Relaxed structures: amorphous As22Ag10Se68

A learned potential made each cell by melting and quenching, and DFT then relaxed it at 0 K.

A cell of the glass, with its volume free (10 Ag, 22 As and 68 Se atoms), relaxed in r2SCAN+rVV10:
100
Lattice="14.0612 0 0 0 14.0612 0 0 0 14.0612" pbc="T T T"
As 10.891 1.121 0.334
Se 5.709 4.763 0.297
Se 4.243 8.353 0.432
Se 1.602 10.759 0.527
Se 8.745 11.703 0.5
As 9.093 5.972 0.909
Se 7.758 8.034 0.921
Se 12.241 13.25 0.897
As 1.596 4.348 1.104
Se 7.056 13.125 1.194
Se 2.52 2.09 1.256
As 2.109 8.567 1.455
Se 7.577 4.286 1.755
As 5.003 6.498 1.844
Se 10.504 12.083 2.045
Se 11.928 9.11 2.106
Se 12.337 6.777 2.361
Se 10.597 2.215 2.513
Se 2.911 5.615 2.735
Se 1.714 11.719 2.672
Se 0.064 3.865 3.006
Se 10.221 6.05 3.041
As 1.077 1.719 3.135
Ag 13.799 13.418 3.147
Se 7.786 8.944 3.151
Se 7.291 1.205 3.668
Ag 13.628 10.385 3.656
Se 5.618 9.279 3.849
As 11.678 0.744 4.064
Se 4.474 12.95 4.069
As 7.066 6.167 4.67
Se 2.594 2.006 4.992
Se 1.895 8.807 5.021
Se 6.49 13.518 5.08
Se 8.019 2.814 5.232
Se 5.071 7.358 5.255
Se 9.886 13.631 5.341
Se 12.298 2.512 5.53
Se 2.739 13.792 5.456
Se 10.637 10.091 5.73
Se 13.536 12.122 5.681
Se 6.196 4.199 5.809
Se 11.789 6.276 5.933
Se 8.379 10.674 5.988
Se 1.16 5.304 6.183
Se 8.441 7.205 6.355
Se 2.735 10.468 6.413
As 11.365 12.159 6.705
As 9.83 5.351 6.947
As 2.18 7.359 6.947
Ag 8.907 1.218 7.223
As 12.192 1.184 7.6
As 13.358 5.716 7.648
Ag 0.698 11.1 7.886
Se 0.087 8.026 8.04
Se 5.755 10.989 8.047
Se 0.265 2.2 8.199
As 7.948 10.171 8.354
Se 10.654 2.52 8.764
Se 2.665 12.861 8.84
Se 5.316 5.423 8.934
Se 5.752 7.752 8.905
Se 7.322 4.166 9.057
Se 10.893 8.423 9.098
Se 9.863 6.313 9.223
Se 7.98 13.853 9.299
Se 9.336 11.966 9.354
As 1.966 1.164 9.569
Ag 5.502 13.046 9.631
Se 12.952 10.856 9.685
Se 1.349 4.855 9.912
Ag 11.397 4.583 10.492
Ag 13.04 8.218 10.631
Se 5.277 1.398 10.735
Se 2.366 11.405 10.663
Ag 3.322 3.147 10.868
As 2.904 6.447 11.003
Se 11.503 13.961 11.008
As 13.01 1.949 11.328
Ag 8.898 1.095 11.383
As 5.879 8.032 11.354
As 7.29 4.23 11.506
Se 7.285 9.935 11.51
Se 13.759 4.701 11.587
Ag 9.561 8.675 11.604
Se 1.071 0.763 11.737
As 12.854 12.105 11.736
Se 7.791 6.64 11.903
Se 1.368 8.151 11.939
Se 4.403 11.632 11.887
Se 9.468 3.547 12.13
Se 10.997 10.785 12.647
Se 11.572 7.355 12.725
Se 3.359 4.985 12.78
As 4.971 1.238 13.053
Se 3.862 13.2 13.56
Se 7.331 0.879 13.723
Se 12.735 2.489 13.711
As 12.607 9.266 13.669
Se 0.765 7.186 13.998

A cell of the glass, with its volume free (10 Ag, 22 As and 68 Se atoms), relaxed in r2SCAN+rVV10:
100
Lattice="13.9795 0 0 0 13.9795 0 0 0 13.9795" pbc="T T T"
As 1.913 10.986 0.085
Se 12.448 10.396 0.361
As 7.495 2.019 0.625
Se 4.735 8.902 0.555
Se 4.344 11.188 0.644
Se 9.82 13.075 0.596
Se 8.112 8.222 0.666
Se 5.081 1.758 0.938
Se 7.768 4.368 1.32
Se 2.536 6.369 1.378
Se 11.428 6.563 1.496
Se 1.724 2.534 1.775
As 3.549 8.158 2.545
Se 13.149 9.63 2.463
Se 7.318 11.184 2.733
Se 11.488 3.681 2.837
Se 9.388 12.141 2.847
Se 11.352 1.206 2.917
As 3.274 3.915 3.057
As 5.787 13.106 3.175
Se 10.574 7.566 3.394
Se 2.068 12.007 3.49
Se 7.429 0.798 3.591
As 8.529 3.839 3.556
Se 5.593 7.327 3.565
Se 13.916 12.91 3.709
Se 1.175 4.74 4.035
Ag 11.328 10.395 4.029
Se 3.751 1.802 4.292
Se 8.916 6.091 4.493
Se 0.415 1.136 4.583
Se 6.449 4.156 4.843
Se 12.183 4.215 4.954
Se 10.779 0.794 5.113
Se 1.186 8.804 5.194
As 5.93 1.859 5.369
Se 2.501 10.738 5.425
Se 4.97 12.832 5.475
As 4.687 7.774 5.739
Se 10.112 11.507 6.016
As 13.208 9.839 6.192
As 12.802 1.516 6.345
As 1.439 5.659 6.265
Ag 2.489 0.985 6.426
Se 3.837 5.611 6.457
Ag 10.302 5.039 6.582
Se 12.136 7.698 6.582
As 9.048 9.558 6.789
Se 8.594 2.511 6.951
Se 6.703 7.275 6.957
Se 6.801 12.757 6.977
Se 6.75 10.365 7.215
Se 1.477 3.583 7.559
Se 13.344 13.455 7.631
Se 5.057 2.535 8.15
Se 10.026 1.46 8.522
Se 7.111 3.523 8.617
Se 13.797 10.086 8.605
Se 2.7 13.688 8.599
Se 12.157 4.482 8.771
As 10.908 11.743 8.834
Se 9.277 5.833 8.874
As 12.788 7.917 8.928
As 5.39 6.73 8.976
Ag 5.264 0.177 9.141
Se 9.762 9.678 9.149
Se 1.013 6.907 9.168
Se 4.043 8.757 9.16
Se 8.981 13.442 9.286
As 0.49 4.557 9.55
As 13.284 0.636 9.729
Se 1.671 1.243 10.059
Ag 9.803 3.693 10.311
Ag 11.327 6.101 10.572
Se 7.016 7.581 10.621
Se 6.766 11.026 10.636
As 13.751 12.551 11.02
As 5.237 9.145 11.208
Se 5.357 12.753 11.239
Se 11.465 11.768 11.284
Se 3.617 5.933 11.482
Ag 10.151 0.058 11.758
Se 7.075 4.707 11.84
Se 1.925 9.973 11.952
Se 10.576 8.079 12.101
Se 7.387 2.349 12.18
Ag 1.235 5.423 12.238
Se 10.417 2.493 12.512
Se 12.773 2.884 12.626
Se 12.729 5.236 12.701
As 4.389 2.732 12.84
Se 12.835 8.693 12.771
Ag 8.06 9.981 12.814
As 5.062 5.121 13.208
Ag 2.501 7.81 13.164
Se 13.703 13.671 13.156
Se 8.041 12.553 13.261
Se 2.088 3.087 13.511
Se 2.009 13.379 13.578
As 9.547 6.588 13.803

A cell of the glass, with its volume free (10 Ag, 22 As and 68 Se atoms), relaxed in r2SCAN+rVV10:
100
Lattice="14.0361 0 0 0 14.0361 0 0 0 14.0361" pbc="T T T"
Se 4.717 9.967 0.115
Se 9.496 11.35 0.182
Se 9.61 4.482 0.3
Se 13.008 8.972 0.446
Se 3.296 5.077 0.666
As 4.233 12.166 0.962
Se 10.983 13.663 1.117
Se 2.817 9.007 1.185
Se 6.253 7.213 1.427
Se 12.996 12.501 1.363
Se 4.992 1.567 1.481
As 5.54 4.91 1.592
As 0.869 0.171 1.854
As 6.508 12.746 1.99
Se 13.393 2.053 2.112
Se 10.933 4.405 2.159
Se 2.899 2.269 2.396
Se 0.074 8.429 2.405
As 9.27 10.266 2.389
Se 9.987 2.143 2.908
Se 6.912 10.533 2.853
Se 3.544 9.473 3.421
Se 10.493 6.453 3.463
Se 4.839 5.078 3.908
Se 1.206 5.202 3.948
Ag 13.031 6.526 3.945
Se 10.128 11.965 3.865
Se 1.624 10.769 3.997
Se 12.171 10.802 3.971
Ag 2.964 7.096 4.247
Se 13.575 2.213 4.439
As 7.207 5.702 4.364
Se 5.986 13.14 4.368
Se 3.113 1.437 4.668
Se 5.412 1.355 4.904
Se 8.879 2.31 4.882
Se 6.884 7.974 4.925
Ag 9.408 8.392 5.253
Se 12.19 0.602 5.526
Se 11.857 9.075 5.57
Ag 9.986 5.499 5.805
As 2.614 12.08 5.833
Ag 6.151 10.779 5.913
As 1.141 4.6 6.289
Se 7.532 4.763 6.624
As 10.511 1.881 6.678
Se 1.783 8.281 6.651
Se 0.444 11.91 6.825
Se 11.79 3.966 6.895
Se 8.561 10.853 6.908
Se 3.42 5.032 7.049
Se 3.854 10.407 6.955
Se 0.089 6.587 7.133
Ag 11.761 10.633 7.608
As 8.843 13.206 7.569
Se 2.468 1.048 7.905
As 6.941 6.825 7.855
As 3.459 7.226 8.014
As 0.27 0.025 8.234
Se 9.25 7.547 8.157
Se 11.033 12.957 8.474
Se 5.496 12.923 8.708
As 10.784 4.374 9.101
As 8.6 9.741 9.141
Se 6.29 9.389 9.314
Se 4.821 2.776 9.47
As 7.202 3.167 9.628
As 3.971 0.523 9.745
As 1.061 10.571 9.702
Se 7.639 13.279 9.671
Se 12.802 9.626 9.843
Se 6.656 5.509 9.926
Se 1.986 7.01 9.939
Se 13.595 2.116 10.024
Se 12.587 5.609 9.971
Se 11.259 2.171 10.062
Se 0.714 12.866 10.322
Ag 11.184 13.06 11.125
Ag 6.074 8.177 11.507
Se 1.911 3.818 11.577
Se 3.507 7.167 11.726
Se 11.774 10.565 11.721
Se 10.396 7.172 11.828
Se 7.691 3.225 12.026
Se 1.645 10.383 12.127
As 11.422 5.032 12.217
Ag 13.38 0.958 12.397
As 3.978 4.795 12.423
Se 7.036 1.1 12.776
Ag 13.676 12.122 12.843
Se 4.807 12.908 12.808
Se 0.624 8.353 12.863
Se 10.877 0.729 13.057
As 4.624 1.288 13.12
Se 8.195 9.675 13.061
Se 7.015 6.602 13.306
Se 0.518 3.638 13.45
Se 1.517 0.378 13.645
Se 13.288 5.635 13.681
As 9.2 7.59 13.846

A cell of the glass, with its volume free (10 Ag, 22 As and 68 Se atoms), relaxed in r2SCAN+rVV10:
100
Lattice="14.0194 0 0 0 14.0194 0 0 0 14.0194" pbc="T T T"
As 3.67 2.352 0.108
As 12.376 12.365 0.382
Se 12.297 8.449 0.667
Se 7.46 10.241 0.823
Se 9.213 4.268 0.856
Se 11.037 10.433 0.946
Se 2.93 12.315 0.901
Se 6.814 6.34 0.986
Se 2.889 5.418 1.122
As 8.55 8.066 1.103
As 5.917 0.116 1.481
Se 4.099 8.701 1.533
Se 10.712 13.443 1.746
As 0.592 4.921 1.938
Se 1.128 11.338 2.033
As 5.5 10.557 2.249
Se 6.167 2.333 2.424
Se 3.687 13.978 2.48
As 8.602 2.694 2.63
As 5.592 7.228 2.806
Ag 1.764 8.881 2.762
Se 12.019 3.571 2.913
Se 0.113 0.456 3.017
Ag 11.697 7.661 3.1
Se 4.095 5.393 3.204
Se 9.156 8.244 3.346
Se 0.222 6.883 3.403
Se 1.56 3.397 3.516
As 12.181 13.294 3.671
Se 12.547 10.829 3.913
Se 8.154 4.376 4.236
As 13.455 2.417 4.367
Se 6.186 9.736 4.463
Ag 10.697 4.928 4.684
Ag 2.465 6.913 4.704
Se 2.119 10.943 4.724
Se 6.103 12.001 5.246
Se 8.376 12.688 5.262
Se 11.266 0.207 5.494
Se 11.216 7.307 5.631
Ag 6.986 2.609 5.687
Se 13.943 10.921 5.745
Se 3.538 1.686 5.827
Se 5.977 6.495 6.112
Se 1.741 0.329 6.221
Se 5.537 0.636 6.467
Se 4.029 8.056 6.537
Se 4.982 4.456 6.654
Se 2.022 5.137 6.835
As 13.322 7.443 6.779
As 8.708 8.75 7.019
Se 3.122 10.804 7.048
Se 10.727 3.547 7.126
Se 13.709 5.1 7.274
Se 9.082 1.873 7.357
Se 8.901 12.149 7.518
Se 10.443 10.387 7.656
Se 2.941 6.865 8.242
Ag 1.878 12.937 8.345
Se 8.876 6.721 8.375
As 13.554 1.815 8.536
Se 6.926 9.543 8.494
Se 1.588 10.335 8.745
Ag 7.49 3.161 8.878
Se 12.124 7.983 8.851
Ag 5.013 1.508 8.966
Se 5.128 4.102 8.999
Se 13.406 13.4 9.04
Ag 10.138 0.248 9.102
As 6.627 7.195 9.085
As 11.219 4.355 9.396
Se 1.471 2.444 9.776
As 5.15 12.206 9.811
Se 11.832 2.181 10.217
Se 7.07 13.681 10.181
Se 3.515 13.844 10.218
As 13.923 7.468 10.376
Se 9.105 4.365 10.634
Se 10.646 12.232 10.731
As 3.786 9.23 10.967
Se 0.052 9.667 11.398
Se 13.854 13.415 11.357
Se 10.272 8.874 11.549
Se 6.908 7.208 11.559
As 8.382 12.247 11.71
Se 8.992 2.285 11.926
As 0.525 3.099 11.937
Se 12.816 6.104 12.011
Se 4.623 7.203 12.041
Se 5.13 10.986 11.972
Se 4.111 3.631 12.124
Ag 7.674 9.703 12.073
Se 2.135 4.906 12.17
As 11.571 13.691 12.398
Se 2.002 9.161 12.622
As 10.799 7.175 12.979
Se 5.156 0.643 13.262
Se 8.734 13.725 13.475
Se 1.372 1.636 13.6
Se 10.553 2.844 13.601

A cell of the glass, with its volume free (10 Ag, 22 As and 68 Se atoms), relaxed in r2SCAN+rVV10:
100
Lattice="14.0911 0 0 0 14.0911 0 0 0 14.0911" pbc="T T T"
As 4.072 5.754 0.046
Se 14.08 11.13 0.084
As 11.671 6.402 0.211
Se 10.469 8.413 0.22
Se 7.45 0.608 0.263
Se 6.345 6.661 0.29
As 0.104 0.882 0.436
As 5.087 0.187 0.545
Se 4.284 2.496 0.652
Se 12.78 12.991 0.923
Ag 6.823 9.1 1.373
Se 10.672 1.187 1.581
As 3.509 10.587 1.729
Se 9.637 5.127 1.882
Se 13.349 6.531 1.952
Se 2.272 8.546 2.202
Se 3.58 6.623 2.301
As 8.65 14.054 2.252
As 7.01 3.459 2.586
Se 4.591 3.377 2.832
Ag 10.523 9.029 2.869
Ag 11.192 3.328 2.979
Se 1.372 3.361 3.04
Se 1.759 11.76 3.009
Se 12.879 9.781 3.187
Se 5.264 10.373 3.4
Ag 13.705 13.776 3.434
Se 8.191 8.294 3.503
Se 6.078 12.6 3.466
Se 7.521 1.413 3.828
Se 12.467 5.42 3.934
As 9.182 6.172 3.987
Se 4.031 0.101 4.239
Se 1.527 1.378 4.304
Se 12.435 11.641 4.506
Se 12.431 1.759 4.603
Se 7.233 4.769 4.582
Se 0.552 4.8 4.688
As 3.029 12.073 5.027
Se 10.673 0.357 5.32
Se 8.375 11.758 5.487
Se 3.609 5.262 5.642
Se 5.183 6.971 5.601
Se 1.993 8.839 5.928
Ag 5.25 0.698 6.407
Se 1.258 13.097 6.399
Se 9.236 1.75 6.463
Se 10.002 10.352 6.545
Se 13.764 11.366 6.542
As 8.112 8.842 6.825
Se 4.423 3.356 6.918
Se 4.042 8.52 7.03
Se 9.327 6.819 7.315
Se 7.341 13.047 7.251
Se 12.784 8.108 7.401
As 5.87 11.089 7.477
As 13.58 1.887 7.582
Se 12.844 4.065 7.834
As 1.04 7.885 7.943
As 5.998 4.691 8.13
Ag 11.545 11.922 8.162
Se 9.954 1.609 8.844
Se 11.918 0.371 8.852
Se 7.106 9.55 8.934
Se 5.549 0.955 8.971
Se 7.06 2.764 9.136
Se 4.251 11.928 9.135
As 1.754 3.984 9.221
Se 1.2 1.653 9.322
Se 1.041 9.85 9.417
Se 10.021 6.962 9.541
Ag 10.915 4.088 9.555
As 12.236 8.054 9.778
Se 4.613 5.621 9.922
As 3.328 9.835 10.101
Se 11.679 10.29 10.258
Se 0.17 5.282 10.569
Se 8.886 12.359 10.609
Se 3.562 3.731 10.803
Ag 7.168 0.104 11.266
Se 7.502 5.081 11.326
Ag 5.171 12.182 11.677
Se 9.634 1.354 11.897
Se 9.801 4.761 11.859
As 10.689 13.204 12.04
Se 7.082 7.213 12.226
As 0.888 12.239 12.195
Se 4.854 0.617 12.279
As 8.597 10.474 12.292
Se 2.827 10.781 12.292
Se 13.26 1.676 12.472
Se 2.967 7.239 12.66
As 1.104 5.648 12.765
Ag 11.966 10.066 12.882
Se 13.647 7.468 13.202
Se 6.493 10.636 13.315
Se 12.275 3.534 13.476
Se 1.99 13.988 13.49
As 9.874 2.96 13.671
Se 9.917 11.834 13.883

A cell of the glass, with its volume free (10 Ag, 22 As and 68 Se atoms), relaxed in r2SCAN+rVV10:
100
Lattice="14.0294 0 0 0 14.0294 0 0 0 14.0294" pbc="T T T"
Se 4.506 6.304 0.098
Se 6.528 2.128 0.177
Se 2.692 12.89 0.198
Se 0.068 5.387 0.7
Se 12.434 8.46 0.665
Se 8.524 6.101 0.794
Se 5.136 10.506 0.916
Se 0.008 0.104 0.975
Se 4.302 2.223 0.997
Se 9.035 13.418 1.015
Ag 12.553 10.94 1.476
Se 2.022 8.661 1.731
As 7.027 0.455 1.828
Se 9.349 9.528 1.817
Se 1.928 5.008 1.976
Se 5.428 5.72 2.156
Ag 12.754 6.669 2.465
Se 9.838 5.926 2.702
As 1.682 2.644 2.814
Se 0.908 10.392 2.803
Se 5.98 7.924 2.925
Ag 4.428 0.358 2.953
Se 4.62 11.599 2.973
Se 13.283 2.707 3.078
Se 8.617 1.629 3.235
Se 11.966 12.817 3.301
As 9.55 8.089 3.805
As 9.739 12.065 3.885
Se 1.928 13.849 4.119
Se 13.337 4.791 4.224
Se 6.62 10.865 4.169
Se 11.853 8.095 4.437
Ag 2.578 11.173 4.636
Se 3.117 7.03 4.669
Ag 12.495 10.681 4.848
Ag 13.129 0.5 4.917
Se 8.733 14.003 4.93
Se 2.294 3.334 5.018
As 5.274 7.982 5.255
Se 5.142 0.958 5.529
Se 11.071 2.237 5.632
As 5.526 3.347 5.596
As 2.676 1.105 5.962
As 11.679 4.477 6.042
Se 6.73 6.185 5.976
Se 7.933 3.065 6.126
Se 10.136 11.247 6.121
Se 5.987 11.908 6.136
Se 0.63 10.606 6.279
Se 1.902 6.432 6.59
Se 3.98 10.849 6.751
Se 8.315 7.529 7.09
Ag 11.354 13.31 7.192
Se 13.779 0.276 7.444
Se 4.656 3.844 7.778
Se 13.399 4.351 7.763
Ag 10.451 1.973 8.096
As 0.409 12.096 8.1
As 2.349 8.218 8.184
Se 8.084 3.646 8.392
As 5.813 9.146 8.691
Se 7.956 11.756 8.794
As 2.714 12.709 8.858
Se 11.273 7.277 9.05
Se 4.342 7.288 9.131
As 4.878 1.904 9.171
As 13.223 8.661 9.289
Se 11.569 11.492 9.298
As 11.655 4.882 9.366
Se 7.688 7.748 9.352
Se 7.327 1.692 9.455
Se 1.416 2.102 9.664
Se 0.961 7.087 9.823
Se 11.473 1.477 10.321
As 9.589 10.694 10.34
Se 2.787 10.807 10.348
Se 6.301 12.352 10.36
Se 1.503 13.939 10.693
As 5.151 10.265 10.845
Ag 12.848 13.268 10.897
Se 4.738 3.309 11.113
Se 2.327 3.585 11.224
Se 13.007 4.769 11.335
Se 12.896 9.619 11.523
Se 9.275 4.246 11.615
Se 9.802 12.48 11.9
As 9.792 1.862 11.966
Se 6.26 6.542 12.552
Ag 0.769 11.525 12.592
Se 7.199 8.682 12.819
As 13.876 7.837 12.884
As 11.189 4.706 13.022
As 3.098 0.978 13.162
Se 1.905 9.098 13.446
Se 8.215 11.783 13.539
Se 0.839 1.78 13.568
Se 5.044 12.43 13.59
Se 12.624 12.828 13.569
As 9.437 8.142 13.848
Se 11.263 2.449 13.854
